Relaxed structures: I4/mcm Ir3Si(001) on Cmcm Ca3VN3(100)

2 cells of Ir3Si(001) on 1 of Ca3VN3(100), with [100] along [001]; the film is strained by −1.3% and −3.5% in the plane and +1.9% along its normal. The learned potential PET-MAD placed the film on the substrate, for up to three pairs of terminations. DFT then relaxed up to 6 Å on each side of the interface, with the rest of the substrate held and the rest of the film rigid, and the same atoms of each slab alone.

The interface (36 Ca, 36 Ir, 36 N, 12 Si and 12 V atoms), relaxed in r2SCAN+rVV10:
132
Lattice="5.0464 0 0 0 10.3174 0 0 0 50.4" pbc="T T F"
Ca 3.779 1.052 6.675
Ca 1.253 9.262 6.678
N 1.248 1.168 6.961
N 3.774 9.152 6.967
V 1.262 2.07 8.493
V 3.784 8.243 8.494
N 1.251 3.869 8.584
Ca 3.778 4.103 8.591
Ca 1.256 6.209 8.582
N 3.774 6.444 8.578
N 1.257 1.303 10.136
N 3.781 9.006 10.14
Ca 3.783 1.162 10.299
Ca 1.259 9.144 10.3
Ca 1.256 3.953 10.946
Ca 3.779 6.368 10.945
N 3.777 3.891 11.092
N 1.251 6.432 11.089
Ca 1.262 1.119 12.716
N 3.785 1.311 12.716
V 3.785 3.124 12.716
V 1.262 7.194 12.716
N 1.262 9.007 12.716
Ca 3.785 9.199 12.716
N 3.785 3.875 14.36
N 1.262 6.442 14.36
Ca 1.262 3.966 14.532
Ca 3.785 6.351 14.532
Ca 3.785 1.192 15.149
Ca 1.262 9.125 15.149
N 1.262 1.284 15.321
N 3.785 9.034 15.321
V 1.262 2.035 16.964
N 1.262 3.848 16.964
Ca 3.785 4.04 16.964
Ca 1.262 6.277 16.964
N 3.785 6.47 16.964
V 3.785 8.282 16.964
N 1.262 1.284 18.607
N 3.785 9.034 18.607
Ca 3.785 1.192 18.78
Ca 1.262 9.125 18.78
Ca 1.262 3.966 19.396
Ca 3.785 6.351 19.396
N 3.785 3.875 19.569
N 1.262 6.442 19.569
Ca 1.262 1.119 21.212
N 3.785 1.311 21.212
V 3.785 3.124 21.212
V 1.262 7.194 21.212
N 1.262 9.007 21.212
Ca 3.785 9.199 21.212
N 3.785 3.875 22.855
N 1.262 6.442 22.855
Ca 1.262 3.966 23.027
Ca 3.785 6.351 23.027
Ca 3.785 1.192 23.644
Ca 1.262 9.125 23.644
N 1.262 1.284 23.816
N 3.785 9.034 23.816
V 1.262 2.035 25.46
N 1.262 3.848 25.46
Ca 3.785 4.04 25.46
Ca 1.262 6.277 25.46
N 3.785 6.47 25.46
V 3.785 8.282 25.46
N 1.257 1.299 27.054
N 3.78 9.019 27.054
Ca 3.78 1.085 27.397
Ca 1.256 9.232 27.396
Ca 1.278 3.843 27.909
Ca 3.801 6.473 27.908
N 3.804 3.815 28.168
N 1.281 6.502 28.164
N 3.732 1.218 29.757
V 3.835 2.965 29.759
V 1.311 7.35 29.755
N 1.209 9.096 29.756
Ca 1.24 0.983 30.525
Ca 3.764 9.33 30.52
N 4.135 3.747 31.362
Ca 1.468 4.165 31.398
Ca 3.989 6.144 31.395
N 1.61 6.562 31.356
Ir 4.21 3.004 33.188
Ir 1.684 7.322 33.173
Ir 4.839 0.421 33.572
Ir 1.695 2.171 33.582
Ir 4.215 8.148 33.576
Ir 2.316 9.896 33.571
Ir 2.395 4.804 33.92
Ir 4.923 5.526 33.916
Si 0.743 1.309 35.628
Ir 3.302 1.317 35.577
Ir 0.763 9.017 35.576
Si 3.258 9.023 35.624
Ir 0.701 3.731 35.655
Si 3.38 3.7 35.678
Si 0.874 6.636 35.674
Ir 3.247 6.592 35.655
Ir 1.661 0.337 37.623
Ir 4.169 4.834 37.643
Ir 1.642 5.482 37.636
Ir 4.187 9.975 37.629
Ir 4.812 2.232 37.707
Ir 2.302 2.899 37.675
Ir 4.822 7.418 37.681
Ir 2.296 8.082 37.695
Si 0.742 1.342 39.685
Ir 3.216 1.283 39.698
Ir 0.766 3.869 39.698
Si 3.234 3.927 39.686
Ir 3.216 6.442 39.698
Si 0.742 6.501 39.685
Ir 0.766 9.028 39.698
Si 3.234 9.085 39.686
Ir 4.828 0.345 41.636
Ir 4.195 2.925 41.629
Ir 4.828 5.503 41.636
Ir 4.195 8.084 41.629
Ir 1.677 2.274 41.773
Ir 2.3 4.852 41.784
Ir 1.677 7.432 41.773
Ir 2.3 10.011 41.784
Ir 3.414 1.334 43.726
Ir 0.563 3.9 43.725
Ir 3.414 6.493 43.726
Ir 0.563 9.059 43.725
Si 0.88 1.173 43.785
Si 3.101 3.759 43.791
Si 0.88 6.332 43.785
Si 3.101 8.918 43.791

The strained slab of I4/mcm Ir3Si(001) alone (36 Ir and 12 Si atoms), relaxed in r2SCAN+rVV10:
48
Lattice="5.0464 0 0 0 10.3174 0 0 0 24" pbc="T T F"
Ir 4.883 0.371 6.921
Ir 1.664 2.199 6.929
Ir 4.187 2.95 6.919
Ir 2.36 4.779 6.931
Ir 4.883 5.529 6.922
Ir 1.664 7.358 6.928
Ir 4.187 8.109 6.919
Ir 2.36 9.938 6.931
Si 0.746 1.298 8.914
Ir 3.285 1.299 8.895
Ir 0.735 3.875 8.895
Si 3.272 3.872 8.915
Si 0.747 6.457 8.914
Ir 3.285 6.456 8.895
Ir 0.735 9.033 8.894
Si 3.273 9.03 8.914
Ir 1.686 0.334 10.91
Ir 4.851 2.249 10.927
Ir 2.333 2.913 10.914
Ir 4.214 4.828 10.924
Ir 1.686 5.493 10.91
Ir 4.851 7.408 10.927
Ir 2.333 8.072 10.914
Ir 4.214 9.987 10.924
Si 0.76 1.341 12.946
Si 3.253 3.926 12.947
Si 0.76 6.5 12.946
Si 3.253 9.084 12.947
Ir 3.234 1.282 12.959
Ir 0.785 3.869 12.959
Ir 3.234 6.441 12.959
Ir 0.785 9.027 12.959
Ir 4.846 0.344 14.897
Ir 4.213 2.924 14.89
Ir 4.846 5.503 14.897
Ir 4.213 8.083 14.89
Ir 1.695 2.273 15.034
Ir 2.319 4.851 15.045
Ir 1.695 7.432 15.034
Ir 2.319 10.01 15.045
Si 0.898 1.173 17.046
Ir 3.433 1.333 16.987
Ir 0.582 3.899 16.986
Si 0.898 6.331 17.046
Ir 3.433 6.492 16.987
Ir 0.582 9.058 16.986
Si 3.119 3.758 17.052
Si 3.119 8.917 17.052

The interface (36 Ca, 36 Ir, 36 N, 12 Si and 12 V atoms), relaxed in r2SCAN+rVV10:
132
Lattice="5.0464 0 0 0 10.3174 0 0 0 50.4" pbc="T T F"
Ca 3.779 1.052 6.722
Ca 1.253 9.262 6.726
N 1.248 1.168 7.008
N 3.774 9.152 7.014
V 1.262 2.07 8.54
V 3.784 8.243 8.541
N 1.251 3.869 8.631
Ca 3.778 4.103 8.639
Ca 1.256 6.209 8.629
N 3.774 6.444 8.625
N 1.257 1.303 10.184
N 3.781 9.006 10.188
Ca 3.783 1.162 10.346
Ca 1.259 9.144 10.348
Ca 1.256 3.953 10.993
Ca 3.779 6.368 10.992
N 3.777 3.891 11.139
N 1.251 6.432 11.137
Ca 1.262 1.119 12.764
N 3.785 1.311 12.764
V 3.785 3.124 12.764
V 1.262 7.194 12.764
N 1.262 9.007 12.764
Ca 3.785 9.199 12.764
N 3.785 3.875 14.407
N 1.262 6.442 14.407
Ca 1.262 3.966 14.579
Ca 3.785 6.351 14.579
Ca 3.785 1.192 15.196
Ca 1.262 9.125 15.196
N 1.262 1.284 15.368
N 3.785 9.034 15.368
V 1.262 2.035 17.012
N 1.262 3.848 17.012
Ca 3.785 4.04 17.012
Ca 1.262 6.277 17.012
N 3.785 6.47 17.012
V 3.785 8.282 17.012
N 1.262 1.284 18.655
N 3.785 9.034 18.655
Ca 3.785 1.192 18.827
Ca 1.262 9.125 18.827
Ca 1.262 3.966 19.444
Ca 3.785 6.351 19.444
N 3.785 3.875 19.616
N 1.262 6.442 19.616
Ca 1.262 1.119 21.259
N 3.785 1.311 21.259
V 3.785 3.124 21.259
V 1.262 7.194 21.259
N 1.262 9.007 21.259
Ca 3.785 9.199 21.259
N 3.785 3.875 22.903
N 1.262 6.442 22.903
Ca 1.262 3.966 23.075
Ca 3.785 6.351 23.075
Ca 3.785 1.192 23.692
Ca 1.262 9.125 23.692
N 1.262 1.284 23.864
N 3.785 9.034 23.864
V 1.262 2.035 25.507
N 1.262 3.848 25.507
Ca 3.785 4.04 25.507
Ca 1.262 6.277 25.507
N 3.785 6.47 25.507
V 3.785 8.282 25.507
N 1.261 1.297 27.122
N 3.779 9.022 27.111
Ca 3.785 1.112 27.402
Ca 1.258 9.189 27.406
Ca 1.256 3.896 27.933
Ca 3.78 6.45 27.922
N 3.78 3.866 28.192
N 1.258 6.475 28.161
N 3.793 1.255 29.762
V 3.769 3.027 29.789
V 1.257 7.28 29.777
N 1.254 9.047 29.777
Ca 1.261 1.014 30.196
Ca 3.765 9.328 30.335
Ca 1.227 4.131 31.329
Ca 3.787 6.188 31.272
N 3.716 3.871 31.385
N 1.301 6.398 31.355
Ir 3.644 3.724 33.446
Ir 1.443 6.563 33.447
Si 0.986 8.831 33.495
Si 4.096 0.668 33.609
Ir 1.601 0.845 33.568
Ir 3.582 8.617 33.666
Si 1.021 3.164 33.841
Si 3.915 6.05 33.925
Ir 4.744 1.955 35.561
Ir 0.333 4.559 35.647
Ir 0.336 9.702 35.629
Ir 2.873 0.048 35.812
Ir 2.253 2.618 35.761
Ir 2.825 5.21 35.797
Ir 4.773 7.143 35.775
Ir 2.216 7.809 35.831
Ir 1.22 1.028 37.714
Ir 3.85 3.579 37.722
Si 3.815 1.071 37.767
Si 1.284 3.628 37.752
Ir 1.245 6.149 37.766
Si 3.78 6.211 37.778
Si 1.26 8.819 37.773
Ir 3.841 8.772 37.772
Ir 4.752 0.051 39.788
Ir 2.855 1.98 39.797
Ir 0.332 2.631 39.793
Ir 2.228 4.56 39.794
Ir 4.752 5.21 39.788
Ir 2.855 7.138 39.797
Ir 0.332 7.79 39.793
Ir 2.228 9.718 39.794
Ir 1.277 1.011 41.798
Si 3.807 1.014 41.788
Si 1.282 3.594 41.789
Ir 3.808 3.597 41.798
Ir 1.277 6.17 41.798
Si 3.807 6.173 41.788
Si 1.282 8.752 41.789
Ir 3.808 8.756 41.798
Ir 2.877 0.081 43.761
Ir 4.726 1.947 43.764
Ir 2.203 2.661 43.763
Ir 0.355 4.525 43.767
Ir 2.877 5.24 43.761
Ir 4.726 7.106 43.764
Ir 2.203 7.82 43.763
Ir 0.355 9.684 43.767

The strained slab of I4/mcm Ir3Si(001) alone (36 Ir and 12 Si atoms), relaxed in r2SCAN+rVV10:
48
Lattice="5.0464 0 0 0 10.3174 0 0 0 24" pbc="T T F"
Ir 1.26 0.76 6.989
Si 3.676 1.157 6.973
Si 1.156 3.422 6.988
Ir 3.781 3.756 6.985
Ir 1.256 5.968 6.984
Si 3.678 6.302 6.988
Si 1.153 8.568 6.972
Ir 3.784 8.965 6.989
Ir 4.745 1.963 8.942
Ir 2.222 7.761 8.941
Ir 2.22 2.599 8.954
Ir 4.743 7.125 8.953
Ir 2.856 0.035 9.101
Ir 0.334 4.535 9.085
Ir 2.858 5.189 9.085
Ir 0.333 9.689 9.102
Ir 1.28 1.028 11.041
Ir 3.802 3.537 11.036
Ir 1.282 6.187 11.036
Ir 3.8 8.695 11.041
Si 3.843 1.033 11.054
Si 1.312 3.545 11.053
Si 3.835 6.183 11.052
Si 1.321 8.694 11.054
Ir 4.743 0.028 13.076
Ir 2.846 1.956 13.085
Ir 0.323 2.608 13.08
Ir 2.219 4.536 13.082
Ir 4.743 5.186 13.076
Ir 2.846 7.115 13.085
Ir 0.323 7.766 13.08
Ir 2.219 9.695 13.082
Ir 1.268 0.988 15.086
Si 3.799 0.991 15.076
Si 1.273 3.57 15.077
Ir 3.799 3.574 15.085
Ir 1.268 6.147 15.086
Si 3.799 6.149 15.076
Si 1.273 8.729 15.077
Ir 3.799 8.732 15.085
Ir 2.869 0.058 17.048
Ir 2.869 5.216 17.048
Ir 4.718 1.924 17.052
Ir 2.195 2.638 17.051
Ir 0.346 4.502 17.055
Ir 4.718 7.082 17.052
Ir 2.195 7.796 17.051
Ir 0.346 9.661 17.055
